Relaxed structures from a DFT study of B on Ge's site at the Lomer edge dislocation in Ge (Fd-3m)

They can include metastable forms and reference structures, such as a clean host or a free molecule. Learned potentials proposed many of the starting structures, and made any amorphous part.

The defect in the dipole's cell (BGe559), relaxed in r2SCAN:
560
Lattice="19.962 -20.1924 -2.0262 19.9653 20.1924 1.9898 0 0 16.0607" pbc="T T T"
Ge 20.045 -18.034 -0.019
Ge 22.151 -16.591 -0.022
Ge 18.166 -16.548 -0.02
Ge 20.491 -12.271 -0.022
Ge 24.502 -12.269 -0.025
Ge 16.591 -12.209 -0.017
Ge 12.631 -12.134 -0.048
Ge 14.64 -10.799 -0.032
Ge 18.562 -10.79 -0.018
Ge 22.5 -10.818 -0.024
Ge 26.57 -10.842 -0.027
Ge 8.643 -6.782 -0.008
Ge 12.638 -6.781 -0.014
Ge 16.517 -6.616 -0.015
Ge 20.398 -6.487 -0.022
Ge 24.433 -6.442 -0.025
Ge 28.562 -6.295 -0.027
Ge 32.659 -6.297 -0.03
Ge 10.64 -5.484 -0.009
Ge 6.778 -5.274 -0.007
Ge 14.506 -5.273 -0.013
Ge 18.355 -5.06 -0.018
Ge 22.339 -5.026 -0.023
Ge 26.404 -4.942 -0.027
Ge 34.815 -4.944 -0.032
Ge 30.61 -4.759 -0.029
Ge 9.394 -1.318 -0.009
Ge 11.887 -1.319 -0.008
Ge 5.632 -0.827 -0.003
Ge 15.649 -0.826 -0.016
Ge 1.601 -0.747 -0.001
Ge 19.686 -0.746 -0.019
Ge 23.736 -0.682 -0.024
Ge 37.485 -0.683 -0.036
Ge 27.855 -0.506 -0.044
Ge 33.37 -0.507 -0.05
Ge 30.613 4.205 1.88
Ge 28.622 8.057 1.946
Ge 19.682 -19.442 1.989
Ge 22.336 -15.156 1.986
Ge 18.357 -15.131 1.988
Ge 20.396 -13.697 1.987
Ge 24.426 -13.736 1.983
Ge 16.52 -13.58 1.991
Ge 14.65 -9.451 1.979
Ge 10.642 -9.44 1.993
Ge 18.564 -9.398 1.989
Ge 22.504 -9.364 1.984
Ge 26.573 -9.336 1.981
Ge 30.609 -9.328 1.979
Ge 8.63 -8.116 1.999
Ge 12.656 -8.115 1.993
Ge 16.578 -7.998 1.986
Ge 20.491 -7.915 1.987
Ge 24.504 -7.911 1.982
Ge 28.584 -7.816 1.98
Ge 10.64 -4.183 1.999
Ge 6.866 -3.913 2.001
Ge 14.416 -3.912 1.995
Ge 18.168 -3.644 1.989
Ge 22.159 -3.591 1.983
Ge 26.282 -3.47 1.975
Ge 34.94 -3.473 1.97
Ge 30.613 -3.216 1.975
Ge 8.868 -2.608 1.999
Ge 12.413 -2.609 1.999
Ge 5.189 -2.225 2.005
Ge 16.094 -2.223 1.992
Ge 20.048 -2.155 1.99
Ge 24.076 -2.1 1.983
Ge 37.144 -2.102 1.97
Ge 28.251 -1.933 1.968
Ge 32.972 -1.934 1.962
Ge 8.273 1.968 2.002
Ge 13.012 1.967 1.995
Ge 4.104 2.111 2.005
Ge 17.183 2.11 1.991
Ge 21.209 2.157 1.987
Ge 25.169 2.23 1.982
Ge 36.054 2.231 1.971
Ge 28.852 2.615 1.963
Ge 32.373 2.614 1.966
Ge 10.641 3.239 1.998
Ge 6.302 3.495 2.001
Ge 14.983 3.493 1.996
Ge 19.1 3.599 1.992
Ge 23.09 3.642 1.988
Ge 26.848 3.917 1.97
Ge 34.377 3.918 1.965
Ge 8.621 7.831 1.999
Ge 12.67 7.83 1.997
Ge 16.75 7.921 1.994
Ge 20.763 7.918 1.989
Ge 24.662 7.98 1.983
Ge 10.645 9.341 1.998
Ge 14.682 9.348 1.996
Ge 18.752 9.37 1.993
Ge 22.691 9.399 1.988
Ge 26.615 9.391 1.968
Ge 30.611 9.417 1.975
Ge 24.733 13.574 1.986
Ge 16.824 13.747 1.995
Ge 20.854 13.701 1.991
Ge 22.896 15.129 1.99
Ge 18.916 15.163 1.992
Ge 30.612 5.458 3.943
Ge 20.047 -18.034 3.997
Ge 22.153 -16.591 3.993
Ge 18.17 -16.547 3.996
Ge 20.494 -12.269 3.996
Ge 24.504 -12.268 3.991
Ge 16.591 -12.211 3.999
Ge 12.652 -12.101 4.002
Ge 10.645 -10.77 4.005
Ge 14.658 -10.776 4
Ge 18.563 -10.792 3.997
Ge 22.502 -10.816 3.992
Ge 26.571 -10.841 3.989
Ge 8.642 -6.787 4.008
Ge 12.639 -6.785 4.002
Ge 16.51 -6.628 3.999
Ge 20.398 -6.487 3.993
Ge 24.434 -6.439 3.987
Ge 28.562 -6.294 3.986
Ge 32.659 -6.295 3.984
Ge 10.641 -5.489 4.006
Ge 6.779 -5.277 4.008
Ge 14.505 -5.276 4.003
Ge 18.349 -5.068 3.996
Ge 22.339 -5.026 3.992
Ge 26.406 -4.938 3.984
Ge 34.813 -4.94 3.979
Ge 30.61 -4.757 3.983
Ge 9.394 -1.318 4.006
Ge 11.887 -1.319 4.006
Ge 5.634 -0.827 4.012
Ge 15.648 -0.826 3.999
Ge 1.603 -0.747 4.014
Ge 19.684 -0.746 3.996
Ge 23.732 -0.683 3.991
Ge 37.489 -0.685 3.979
Ge 27.841 -0.534 3.987
Ge 33.383 -0.535 3.981
Ge 7.863 0.551 4.009
Ge 13.419 0.55 4.002
Ge 3.76 0.692 4.013
Ge 17.526 0.691 3.999
Ge 21.572 0.75 3.996
Ge 25.61 0.834 3.991
Ge 35.615 0.834 3.979
Ge 29.368 1.338 3.979
Ge 31.858 1.337 3.981
Ge 10.644 4.776 4.006
Ge 6.436 4.958 4.009
Ge 14.852 4.956 4.003
Ge 18.916 5.033 3.999
Ge 22.897 5.058 3.995
Ge 26.748 5.269 3.983
Ge 34.474 5.27 3.978
Ge 8.593 6.311 4.007
Ge 12.694 6.31 4.004
Ge 16.824 6.453 4.002
Ge 20.857 6.492 3.999
Ge 24.736 6.61 3.991
Ge 28.624 6.767 3.983
Ge 32.601 6.769 3.977
Ge 26.6 10.738 3.979
Ge 18.751 10.824 4
Ge 22.689 10.792 3.995
Ge 14.682 10.854 4.003
Ge 24.674 12.192 3.987
Ge 16.75 12.278 4.001
Ge 20.761 12.273 3.998
Ge 12.67 12.375 4.004
Ge 23.081 16.545 3.999
Ge 19.096 16.598 3.999
Ge 21.205 18.036 3.997
Ge 19.683 -19.443 6.004
Ge 22.336 -15.157 6.002
Ge 18.357 -15.131 6.005
Ge 20.396 -13.698 6.002
Ge 24.426 -13.736 5.998
Ge 16.52 -13.58 6.008
Ge 14.651 -9.451 6.019
Ge 10.642 -9.44 6.017
Ge 18.564 -9.397 6.005
Ge 22.506 -9.361 6
Ge 26.574 -9.335 5.997
Ge 30.609 -9.326 5.995
Ge 8.63 -8.116 6.018
Ge 12.656 -8.115 6.013
Ge 16.579 -7.997 6.012
Ge 20.492 -7.914 6.001
Ge 24.506 -7.906 5.998
Ge 28.585 -7.814 5.995
Ge 10.64 -4.184 6.012
Ge 6.866 -3.913 6.015
Ge 14.416 -3.912 6.009
Ge 18.167 -3.645 6
Ge 22.158 -3.591 5.999
Ge 26.276 -3.479 5.996
Ge 34.946 -3.482 5.991
Ge 30.614 -3.224 5.994
Ge 8.868 -2.608 6.013
Ge 12.413 -2.609 6.014
Ge 5.189 -2.226 6.019
Ge 16.094 -2.224 6.007
Ge 20.047 -2.156 6.003
Ge 24.075 -2.1 6
Ge 37.145 -2.102 5.987
Ge 28.245 -1.951 5.997
Ge 32.978 -1.952 5.991
Ge 8.274 1.968 6.017
Ge 13.011 1.967 6.01
Ge 4.106 2.111 6.021
Ge 17.182 2.11 6.006
Ge 21.206 2.157 6.003
Ge 25.163 2.227 5.999
Ge 36.06 2.228 5.989
Ge 28.841 2.613 5.991
Ge 32.385 2.612 5.994
Ge 10.641 3.239 6.013
Ge 6.303 3.495 6.016
Ge 14.982 3.493 6.011
Ge 19.099 3.599 6.008
Ge 23.087 3.643 6.005
Ge 26.839 3.917 5.997
Ge 34.386 3.917 5.991
Ge 30.613 4.188 5.994
Ge 8.621 7.832 6.015
Ge 12.669 7.83 6.012
Ge 16.749 7.921 6.01
Ge 20.76 7.92 6.006
Ge 24.662 7.978 6
Ge 28.602 8.091 5.996
Ge 10.645 9.342 6.013
Ge 14.681 9.349 6.011
Ge 18.749 9.372 6.009
Ge 22.69 9.397 6.002
Ge 26.597 9.414 6
Ge 24.74 13.562 6
Ge 16.823 13.749 6.007
Ge 20.855 13.701 6.006
Ge 22.902 15.121 6.003
Ge 18.916 15.164 6.006
Ge 20.045 -18.035 8.012
Ge 22.151 -16.592 8.009
Ge 18.167 -16.549 8.012
Ge 20.491 -12.271 8.011
Ge 24.503 -12.268 8.006
Ge 16.591 -12.209 8.015
Ge 14.64 -10.798 8.031
Ge 18.563 -10.79 8.012
Ge 22.501 -10.817 8.007
Ge 26.57 -10.841 8.004
Ge 8.643 -6.782 8.024
Ge 12.638 -6.781 8.018
Ge 16.517 -6.615 8.014
Ge 20.399 -6.487 8.008
Ge 24.435 -6.438 8.007
Ge 28.562 -6.293 8.004
Ge 32.659 -6.295 8.002
Ge 10.64 -5.484 8.021
Ge 6.778 -5.274 8.024
Ge 14.506 -5.273 8.018
Ge 18.355 -5.059 8.011
Ge 22.339 -5.025 8.008
Ge 26.407 -4.936 8.009
Ge 34.812 -4.939 8.004
Ge 30.61 -4.757 8.005
Ge 9.394 -1.319 8.021
Ge 11.887 -1.319 8.021
Ge 5.634 -0.827 8.027
Ge 15.648 -0.826 8.014
Ge 1.604 -0.748 8.028
Ge 19.683 -0.747 8.01
Ge 23.732 -0.683 8.008
Ge 37.489 -0.685 7.996
Ge 27.841 -0.535 8.007
Ge 33.384 -0.536 8
Ge 7.863 0.55 8.024
Ge 13.419 0.55 8.017
Ge 3.76 0.692 8.028
Ge 17.526 0.691 8.014
Ge 21.571 0.749 8.011
Ge 25.611 0.834 8.009
Ge 35.615 0.834 7.998
Ge 29.368 1.337 8.004
Ge 31.858 1.336 8.006
Ge 10.644 4.776 8.021
Ge 6.436 4.958 8.024
Ge 14.852 4.956 8.018
Ge 18.916 5.033 8.015
Ge 22.897 5.058 8.012
Ge 26.748 5.27 8.009
Ge 34.475 5.27 8.005
Ge 30.612 5.458 8.044
Ge 8.593 6.311 8.022
Ge 12.694 6.309 8.02
Ge 16.824 6.453 8.018
Ge 20.858 6.491 8.014
Ge 24.736 6.61 8.009
Ge 28.624 6.768 8.012
Ge 32.601 6.768 8.006
Ge 26.6 10.739 8.019
Ge 18.749 10.827 8.017
Ge 22.688 10.792 8.01
Ge 14.682 10.855 8.019
Ge 24.673 12.193 8.013
Ge 16.747 12.283 8.018
Ge 20.76 12.274 8.013
Ge 12.67 12.377 8.02
Ge 23.082 16.545 8.01
Ge 19.097 16.597 8.015
Ge 21.206 18.035 8.01
Ge 12.632 -12.134 8.051
Ge 19.678 -19.443 10.02
Ge 22.334 -15.157 10.017
Ge 18.351 -15.133 10.022
Ge 20.392 -13.7 10.018
Ge 24.425 -13.737 10.014
Ge 16.52 -13.577 10.021
Ge 10.642 -9.439 10.032
Ge 14.66 -9.435 10.023
Ge 18.566 -9.396 10.02
Ge 22.505 -9.364 10.014
Ge 26.574 -9.336 10.012
Ge 30.609 -9.327 10.01
Ge 8.63 -8.114 10.032
Ge 12.656 -8.113 10.027
Ge 16.587 -7.987 10.021
Ge 20.493 -7.915 10.016
Ge 24.505 -7.911 10.013
Ge 28.585 -7.816 10.011
Ge 10.64 -4.182 10.028
Ge 6.865 -3.911 10.031
Ge 14.417 -3.911 10.025
Ge 18.169 -3.642 10.018
Ge 22.159 -3.591 10.015
Ge 26.282 -3.469 10.018
Ge 34.94 -3.472 10.013
Ge 30.613 -3.216 10.013
Ge 8.868 -2.607 10.029
Ge 12.414 -2.607 10.029
Ge 5.188 -2.224 10.035
Ge 16.095 -2.222 10.022
Ge 20.049 -2.153 10.02
Ge 24.076 -2.1 10.018
Ge 37.144 -2.102 10.005
Ge 28.251 -1.932 10.028
Ge 32.972 -1.933 10.022
Ge 8.273 1.968 10.032
Ge 13.012 1.967 10.025
Ge 4.104 2.11 10.036
Ge 17.183 2.109 10.022
Ge 21.208 2.156 10.018
Ge 25.169 2.23 10.017
Ge 36.054 2.231 10.006
Ge 28.852 2.615 10.018
Ge 32.374 2.614 10.02
Ge 10.641 3.239 10.028
Ge 6.302 3.494 10.031
Ge 14.983 3.492 10.026
Ge 19.1 3.598 10.023
Ge 23.09 3.641 10.02
Ge 26.848 3.918 10.022
Ge 34.378 3.918 10.018
Ge 8.621 7.831 10.03
Ge 12.67 7.83 10.027
Ge 16.75 7.921 10.025
Ge 20.762 7.919 10.021
Ge 24.662 7.98 10.016
Ge 28.622 8.057 10.046
Ge 10.645 9.341 10.028
Ge 14.681 9.349 10.026
Ge 18.751 9.371 10.024
Ge 22.691 9.399 10.017
Ge 26.615 9.392 10.032
Ge 30.611 9.416 10.015
Ge 24.732 13.575 10.015
Ge 20.854 13.702 10.021
Ge 16.822 13.751 10.027
Ge 22.896 15.129 10.018
Ge 18.915 15.164 10.022
Ge 30.613 4.204 10.108
Ge 20.023 -18.031 12.028
Ge 18.134 -16.551 12.027
Ge 22.138 -16.592 12.024
Ge 20.493 -12.27 12.025
Ge 24.504 -12.269 12.021
Ge 16.594 -12.207 12.029
Ge 12.662 -12.106 12.032
Ge 14.66 -10.774 12.03
Ge 18.566 -10.79 12.027
Ge 22.502 -10.818 12.022
Ge 26.571 -10.842 12.019
Ge 8.642 -6.781 12.038
Ge 12.639 -6.78 12.033
Ge 16.516 -6.616 12.029
Ge 20.398 -6.487 12.023
Ge 24.433 -6.442 12.02
Ge 28.562 -6.295 12.018
Ge 32.659 -6.297 12.016
Ge 10.64 -5.484 12.036
Ge 6.777 -5.274 12.039
Ge 14.506 -5.272 12.033
Ge 18.354 -5.06 12.026
Ge 22.339 -5.026 12.023
Ge 26.404 -4.942 12.02
Ge 34.815 -4.945 12.015
Ge 30.61 -4.758 12.018
Ge 9.394 -1.318 12.037
Ge 11.887 -1.318 12.037
Ge 5.632 -0.826 12.043
Ge 15.649 -0.825 12.03
Ge 1.601 -0.746 12.045
Ge 19.687 -0.745 12.027
Ge 23.736 -0.682 12.024
Ge 37.485 -0.683 12.011
Ge 27.857 -0.504 12.038
Ge 33.369 -0.505 12.032
Ge 7.862 0.551 12.04
Ge 13.42 0.551 12.033
Ge 3.757 0.692 12.043
Ge 17.528 0.691 12.03
Ge 21.576 0.749 12.027
Ge 25.618 0.831 12.024
Ge 35.608 0.832 12.013
Ge 10.644 4.776 12.036
Ge 6.435 4.958 12.039
Ge 14.853 4.956 12.033
Ge 18.918 5.033 12.03
Ge 22.903 5.057 12.028
Ge 26.75 5.281 12.03
Ge 34.473 5.283 12.026
Ge 8.592 6.31 12.037
Ge 12.694 6.309 12.035
Ge 16.825 6.452 12.033
Ge 20.861 6.489 12.03
Ge 24.737 6.613 12.023
Ge 32.545 6.709 12.048
Ge 18.749 10.824 12.031
Ge 22.687 10.793 12.025
Ge 26.59 10.755 12.023
Ge 14.682 10.854 12.034
Ge 24.665 12.203 12.022
Ge 16.749 12.278 12.032
Ge 20.759 12.274 12.028
Ge 12.67 12.375 12.035
Ge 23.08 16.547 12.027
Ge 19.096 16.598 12.03
Ge 21.204 18.037 12.027
Ge 29.372 1.38 12.058
Ge 31.855 1.379 12.06
Ge 28.68 6.709 12.054
Ge 30.612 5.293 12.283
Ge 19.678 -19.444 14.035
Ge 22.333 -15.157 14.031
Ge 18.351 -15.132 14.032
Ge 20.392 -13.7 14.031
Ge 24.424 -13.737 14.028
Ge 16.52 -13.576 14.038
Ge 10.642 -9.439 14.037
Ge 14.66 -9.435 14.036
Ge 18.565 -9.397 14.035
Ge 22.505 -9.364 14.029
Ge 26.574 -9.336 14.027
Ge 30.609 -9.328 14.025
Ge 8.63 -8.114 14.045
Ge 12.656 -8.113 14.04
Ge 16.587 -7.987 14.039
Ge 20.493 -7.915 14.032
Ge 24.505 -7.911 14.028
Ge 28.585 -7.816 14.026
Ge 10.64 -4.182 14.044
Ge 6.865 -3.911 14.046
Ge 14.416 -3.911 14.041
Ge 18.169 -3.642 14.033
Ge 22.159 -3.592 14.029
Ge 26.277 -3.479 14.026
Ge 34.946 -3.482 14.022
Ge 30.613 -3.221 14.025
Ge 8.868 -2.606 14.044
Ge 12.414 -2.607 14.045
Ge 16.095 -2.223 14.038
Ge 20.049 -2.155 14.035
Ge 24.076 -2.101 14.031
Ge 37.145 -2.103 14.018
Ge 32.979 -1.95 14.021
Ge 28.244 -1.949 14.027
Ge 8.27 1.968 14.047
Ge 13.014 1.967 14.041
Ge 17.192 2.11 14.037
Ge 21.231 2.16 14.033
Ge 25.217 2.233 14.03
Ge 36.007 2.233 14.019
Ge 29.034 2.824 14.023
Ge 32.191 2.824 14.025
Ge 10.64 3.239 14.043
Ge 6.297 3.495 14.047
Ge 14.987 3.492 14.041
Ge 19.113 3.598 14.038
Ge 23.123 3.639 14.035
Ge 26.902 3.916 14.027
Ge 34.323 3.915 14.022
B 30.613 4.145 14.025
Ge 8.621 7.831 14.045
Ge 12.67 7.83 14.042
Ge 16.749 7.921 14.04
Ge 20.76 7.919 14.035
Ge 24.659 7.983 14.03
Ge 28.591 8.086 14.027
Ge 10.645 9.341 14.043
Ge 14.681 9.348 14.041
Ge 18.75 9.371 14.039
Ge 22.688 9.399 14.032
Ge 26.595 9.417 14.03
Ge 30.611 9.41 14.025
Ge 24.733 13.574 14.031
Ge 16.824 13.746 14.04
Ge 20.854 13.701 14.036
Ge 22.897 15.129 14.034
Ge 18.916 15.163 14.037
Ge 5.188 -2.225 14.05
Ge 4.096 2.111 14.051
Ge 30.612 5.294 15.765
Ge 13.42 0.55 16.048
Ge 17.528 0.691 16.045
Ge 21.576 0.748 16.041
Ge 25.617 0.832 16.037
Ge 35.608 0.832 16.025
Ge 29.372 1.378 15.986
Ge 31.855 1.377 15.988
Ge 14.853 4.956 16.048
Ge 18.919 5.033 16.044
Ge 22.904 5.057 16.039
Ge 26.749 5.282 16.023
Ge 34.473 5.283 16.018
Ge 12.694 6.309 16.05
Ge 16.825 6.452 16.047
Ge 20.861 6.489 16.043
Ge 24.737 6.614 16.038
Ge 28.68 6.709 16.001
Ge 32.545 6.71 15.996
Ge 18.749 10.824 16.046
Ge 22.687 10.793 16.04
Ge 26.59 10.755 16.036
Ge 14.682 10.854 16.049
Ge 24.665 12.203 16.04
Ge 16.749 12.279 16.048
Ge 20.759 12.274 16.044
Ge 12.67 12.375 16.05
Ge 23.081 16.547 16.043
Ge 19.096 16.597 16.045
Ge 21.204 18.036 16.042
Ge 7.862 0.55 16.055
Ge 3.757 0.691 16.059
Ge 10.644 4.776 16.051
Ge 6.435 4.958 16.054
Ge 8.592 6.31 16.052
